Relaxed surfaces of Al8Sb7N (F-43m)

Miller indices refer to the conventional cell with roughly a = 11.9 Å. A slab's termination, or an adsorbate's site, needn't be the most stable one. Unless it was free, the lattice is the bulk crystal's, which may come from another functional.

A (110) slab (24 Al, 3 N and 21 Sb atoms), relaxed in PBEsol with the first 16 atoms held:
48
Lattice="8.3668 0 0 0 11.8324 0 0 0 25.1516" pbc="T T F"
N 4.183 0 11.323
Sb 0 0.089 11.323
Al 2.505 1.187 11.323
Al 5.862 1.187 11.323
Sb 0 5.827 11.323
Sb 4.183 5.916 11.323
Al 2.046 7.428 11.323
Al 6.321 7.428 11.323
Al 4.183 10.645 13.002
Sb 2.029 2.958 13.352
Sb 6.338 2.958 13.352
Al 0 10.321 13.369
Al 4.183 4.405 13.461
Sb 2.155 8.874 13.478
Sb 6.212 8.874 13.478
Al 0 4.729 13.828
Sb 0 11.532 6.503
Sb 4.183 5.752 6.784
Sb 4.183 11.354 7.022
Al 2.075 0.988 7.406
Al 6.292 0.988 7.406
Al 1.726 6.741 7.834
Al 6.641 6.741 7.834
N 0 6.022 7.912
Al 0 4.511 9.05
Al 0 10.557 9.038
Al 4.183 4.488 9.071
Sb 2.118 2.871 9.198
Sb 6.249 2.871 9.198
Sb 2.118 9.008 9.217
Sb 6.248 9.008 9.217
Al 4.183 10.727 9.654
N 0 5.93 15.332
Sb 4.183 6.168 15.442
Sb 4.183 11.748 15.442
Al 1.593 7.121 15.51
Al 6.773 7.121 15.51
Sb 0 0.005 15.586
Al 2.115 1.622 15.673
Al 6.252 1.622 15.673
Al 4.183 9.223 16.603
Al 0 4.629 16.766
Al 4.183 4.167 17.094
Al 0 9.719 17.125
Sb 1.912 3.165 17.871
Sb 6.455 3.165 17.871
Sb 2.014 8.257 17.874
Sb 6.352 8.257 17.874

A (531) slab (48 Al, 6 N and 42 Sb atoms), relaxed in PBEsol with the first 35 atoms held:
96
Lattice="14.4917 0 0 -2.4153 14.289 0 0 0 26.2473" pbc="T T F"
Sb 10.832 5.542 10.982
Al 3.861 0.169 11.107
Al 2.468 7.766 11.14
Al 11.107 0.895 11.502
Sb 8.49 0.173 11.831
Sb 1.244 0.284 11.891
Sb 0 7.349 11.907
Sb 7.319 7.324 11.952
Al 6.012 9.563 12.118
Al 7.246 2.423 12.206
Al -1.234 9.643 12.162
Al 14.015 2.369 12.305
Al 2.415 11.673 12.712
N 12.076 2.041 12.907
Sb 4.758 2.066 12.861
Sb 10.832 9.106 12.922
Sb 3.587 9.217 12.982
Al 11.107 3.843 13.107
Al 9.714 11.44 13.14
Al 3.861 4.569 13.502
Sb 1.244 3.848 13.831
Sb 8.49 3.958 13.892
Sb 7.246 11.023 13.907
Sb 0.073 10.998 13.952
Al -1.234 13.237 14.118
Al 0 6.097 14.206
Al 6.012 13.318 14.162
Al 6.769 6.043 14.305
Al 12.076 1.058 14.712
N 4.831 5.716 14.907
Sb 12.004 5.74 14.861
Sb 3.587 12.78 14.922
Sb 10.832 12.891 14.982
Al 4.883 0.825 15.14
Al 3.861 7.517 15.107
Sb -2.123 13.844 7.436
Sb 6.642 7.095 7.567
Sb 11.753 7.098 7.604
Sb 3.72 13.334 7.81
Al 9.172 7.675 8.339
Al 13.684 1.611 8.632
Al 0.311 13.863 8.594
Al 4.953 8.858 8.674
Sb 11.043 1.305 8.797
Sb 2.329 9.255 8.838
Al 5.938 1.424 8.884
Sb 3.456 2.099 8.909
Al 11.499 9.194 9.144
Al 10.006 3.561 9.484
Al 1.874 11.937 9.505
N 9.605 9.107 9.588
Sb 7.398 3.468 9.71
Sb -0.957 10.72 9.737
Sb 6.033 10.954 9.804
Al 6.254 5.894 9.947
Al 13.125 6.132 9.896
Sb -0.051 3.738 9.965
Al 12.27 13.022 9.972
Al 8.599 10.61 10.12
Al 4.314 13.035 10.41
Sb 9.829 12.812 10.943
Sb 3.809 5.506 10.972
Al 2.367 3.224 11.06
Al 9.631 7.873 11.088
N 2.557 12.75 11.183
Al 11.051 8.147 15.283
Sb 2.403 0.53 15.845
Sb 8.544 7.441 15.831
Sb 9.794 0.402 16.032
Sb 1.199 7.594 16.048
Al 7.26 9.654 16.194
Al 1.041 2.782 16.291
Al 8.346 2.791 16.317
Al -0.388 9.885 16.352
N 12.248 9.046 16.562
Al 4.731 4.966 16.68
Sb 13.068 2.108 16.946
Al 4.802 14.286 16.97
Al 12.994 7.358 17.117
Sb 4.889 8.924 17.07
Sb 5.855 2.252 17.237
Al 11.877 4.458 17.296
Al 10.997 10.341 17.251
Al 3.766 11.479 17.366
Al -0.258 12.8 17.422
Al 6.951 12.487 17.64
N 5.137 12.674 17.805
Sb 11.589 12.815 17.757
Al 0.844 5.692 17.905
Al 7.953 5.97 17.893
Sb 2.695 3.896 18.077
Sb 9.498 3.921 18.435
Sb 8.471 10.445 18.392
Sb 1.212 10.928 18.395
Sb 5.522 6.634 18.711
Sb 13.094 5.954 19.265

A (531) slab (48 Al, 6 N and 42 Sb atoms), relaxed in PBEsol with the first 36 atoms held:
96
Lattice="14.4917 0 0 -2.4153 14.289 0 0 0 25.9512" pbc="T T F"
Al 1.446 11.509 10.811
Sb -1.171 10.788 11.14
Sb 7.246 3.674 11.215
Sb 6.075 10.899 11.2
Sb 0.073 3.65 11.261
Al 13.258 5.888 11.427
Al 6.012 5.969 11.471
Al 12.076 13.037 11.515
Al 4.353 12.984 11.614
Al 9.661 7.999 12.021
Sb 3.587 5.431 12.231
N 2.415 12.656 12.215
Sb 9.588 12.681 12.17
Sb 10.832 5.542 12.291
Al 3.861 0.169 12.416
Al 2.468 7.766 12.449
Al 11.107 0.895 12.811
Sb 8.49 0.173 13.14
Sb 1.244 0.284 13.2
Sb 0 7.349 13.215
Sb 7.319 7.324 13.261
Al 6.012 9.563 13.427
Al 7.246 2.423 13.515
Al -1.234 9.643 13.471
Al 14.015 2.369 13.614
Al 2.415 11.673 14.021
N 12.076 2.041 14.215
Sb 4.758 2.066 14.17
Sb 10.832 9.106 14.231
Sb 3.587 9.217 14.291
Al 11.107 3.843 14.416
Al 9.714 11.44 14.449
Al 3.861 4.569 14.811
Sb 1.244 3.848 15.14
Sb 8.49 3.958 15.2
Sb 7.246 11.023 15.216
Sb 5.794 10.856 6.977
Sb 6.192 3.977 7.125
Sb 10.793 9.382 7.094
Sb -0.397 3.63 7.194
Al 12.109 5.068 7.927
Sb 9.464 5.411 7.966
Al 3.903 12.402 7.986
Sb 1.315 11.838 8.08
Al 10.388 11.761 8.119
Sb 7.866 12.432 8.208
Al 4.528 5.509 8.442
Al 0.05 14.014 8.699
Al 9.123 7.998 8.788
N 2.769 5.486 8.965
Sb 11.89 13.927 8.963
Sb -1.143 7.154 9.069
Al 6.005 2.434 9.246
Al 1.537 6.808 9.205
Sb 6.361 7.371 9.181
Al 4.991 9.593 9.235
Al 13.39 2.215 9.282
Sb 7.242 0.097 9.363
Al 11.583 9.262 9.654
Sb 3.591 1.674 10.08
Al 2.452 4.117 10.207
Sb 2.537 9.114 10.169
Sb 10.965 1.827 10.294
Al 9.685 4.167 10.319
N 9.775 8.936 10.403
Al 8.776 10.671 10.414
Al 7.208 13.767 10.431
Sb 0.173 11.037 15.297
Al -0.079 6.166 15.477
Al -1.238 13.443 15.637
Al 6.136 13.432 15.572
Al 7.783 6.435 15.789
Al 11.983 1.36 16.008
Sb 3.557 13.004 16.057
N 4.257 5.661 16.173
Al 12.018 10.823 16.184
Sb 11.956 5.579 16.298
Sb 10.671 13.019 16.504
Al 3.594 7.296 16.578
Al 4.26 10.529 16.638
Al 4.756 1.137 16.664
Al 11.144 8.098 16.73
Al 5.846 5.11 16.884
Al -0.342 9.006 17.011
Al 0.986 2.021 17.121
Al 7.076 9.134 17.113
Al 8.088 2.293 17.183
N 12.4 9.357 17.193
Sb 9.902 0.41 17.459
Al -0.479 4.463 17.502
Sb 2.57 0.101 17.74
Sb 1.123 6.968 17.766
Sb 8.915 7.486 17.957
Sb 13.203 2.114 18.381
Sb 5.865 2.86 18.428
Sb 4.817 8.789 18.471

A (211) slab (40 Al, 5 N and 35 Sb atoms), relaxed in PBEsol with the first 25 atoms held:
80
Lattice="8.3668 0 0 0 20.4943 0 0 0 26.4292" pbc="T T F"
Al 2.138 0.873 11.98
Al 6.229 0.873 11.98
Sb 2.029 3.467 12.043
Sb 6.338 3.467 12.043
Sb 2.155 13.611 11.971
Sb 6.212 13.611 11.971
Al 1.679 10.932 12.245
Al 6.688 10.932 12.245
Al 4.183 17.764 12.738
Sb 4.183 10.299 13.142
Sb 0 0 13.215
Al 0 8.191 13.215
N 0 10.247 13.215
Al 0 17.876 13.215
Al 4.183 7.704 13.268
Sb 4.183 20.443 13.287
Sb 2.029 6.78 14.386
Sb 6.338 6.78 14.386
Al 2.046 14.536 14.396
Al 6.321 14.536 14.396
Sb 2.155 17.13 14.459
Sb 6.212 17.13 14.459
Al 2.505 4.101 14.661
Al 5.862 4.101 14.661
Al 0 10.932 15.153
Sb 7.013 6.476 6.859
Sb 1.493 6.703 6.891
Al 7.104 4.036 7.917
Sb 8.218 14.236 7.937
Sb 4.303 3.545 8.081
Sb 4.718 14.257 8.311
Al 1.825 4.6 8.431
Al 2.27 15.196 8.569
Al 8.335 1.794 8.687
Al 0.128 11.807 8.809
Al 4.094 1.145 9.048
N 0.289 3.672 9.058
Al 6.352 7.644 9.227
Al 2.04 7.789 9.285
Sb 1.892 20.35 9.428
Sb 6.341 20.401 9.432
Sb 6.43 10.369 9.604
Sb 2.203 10.472 9.641
Al 2.512 17.547 9.813
Al 4.378 12.097 9.897
Al 5.802 17.989 10.43
Sb 4.185 6.95 10.627
Al 8.335 14.465 10.648
Al 4.185 4.295 10.698
Sb 8.265 17.105 10.694
Al 0.028 4.49 10.789
Sb 0.001 7.142 10.81
Al 4.223 15.186 10.761
N 4.137 17.182 10.925
N 4.202 3.331 15.378
Al 4.199 1.374 15.54
Sb 0.065 3.548 15.586
Al 0.22 0.899 15.653
Sb 4.177 13.576 15.665
Al 4.209 10.875 15.757
Sb 0.053 13.568 15.771
Sb 6.317 0.443 16.904
Al 1.771 7.66 16.88
Al 6.383 7.762 16.888
Sb 1.894 10.314 16.94
Sb 6.482 10.396 17.029
Al 1.563 17.844 17.038
Sb 2.339 0.165 17.132
Al 7.545 15.707 17.1
Al 6.391 18.161 17.104
Al 4.353 3.879 17.242
Al 4.967 15.471 17.312
N 8.149 17.428 17.314
Al 1.581 2.583 17.708
Sb 3.97 6.408 17.835
Al 8.032 4.348 18.193
Sb 3.907 17.491 18.505
Sb 8.206 6.932 18.622
Sb 6.069 2.546 18.881
Sb 2.542 4.356 19.417

A (210) slab (32 Al, 4 N and 28 Sb atoms), relaxed in PBEsol with the first 26 atoms held:
64
Lattice="11.8324 0 0 -5.9162 13.229 0 0 0 24.9212" pbc="T T F"
Sb 0.089 6.615 10.491
Sb 5.827 6.615 10.491
Sb -2.958 13.189 10.57
Al -4.729 11.114 10.76
Al -1.511 4.674 11.138
Al 1.511 11.259 11.196
Al 4.729 4.238 11.283
Sb 0 2.646 11.814
N 5.916 2.646 11.814
Sb 2.958 9.181 11.774
Sb -2.958 9.34 11.854
Al 4.729 1.053 12.344
Al 7.428 7.261 12.432
Al 10.321 0.618 12.49
Al 1.187 7.407 12.867
Sb 2.958 5.331 13.057
Sb -0.089 11.906 13.137
Sb 6.005 11.906 13.137
Sb 8.874 5.252 13.216
Al 7.103 3.177 13.406
Al 1.511 3.322 13.841
Al 4.405 9.965 13.784
Al -1.187 9.53 13.929
Sb 2.958 1.243 14.42
N 0 7.937 14.459
Sb 5.916 7.937 14.459
Sb 3.561 7.907 7.435
Sb -3.168 8.44 7.447
Sb -5.415 13.126 7.563
Sb 5.463 2.319 7.909
Al 7.085 10.534 8.133
Al 2.562 10.19 8.233
Al 7.863 6.333 8.872
Al 4.518 11.815 8.921
Al -0.998 13.155 8.851
Sb 8.898 3.905 9.038
Sb 0.069 10.725 8.95
Al 2.442 6.199 9.115
Sb 3.174 3.53 9.202
Al 1.224 1.649 9.609
Al -1.569 8.662 9.637
N 5.812 10.416 9.565
Al 4.682 8.882 9.701
Al 6.995 2.357 10.213
Sb 8.744 0.191 10.427
Sb 8.958 1.537 14.609
Al -1.194 6.459 14.896
Al 1.566 12.474 15.234
Al 4.274 5.878 15.281
Al -4.49 12.6 15.304
Al -0.335 1.95 15.609
Al 4.463 12.515 15.63
Sb 6.156 4.001 15.789
Al 8.088 8.125 15.979
N 0.015 0.245 16.119
Al 4.984 1.669 16.059
Sb 0.252 4.522 16.078
Sb 3.079 10.378 16.097
Sb -2.949 10.574 16.053
Al 0.52 8.312 16.267
Al -0.401 10.754 16.699
Sb 2.281 6.356 17.141
Sb -1.823 7.072 17.423
Sb 0.374 13.148 17.535
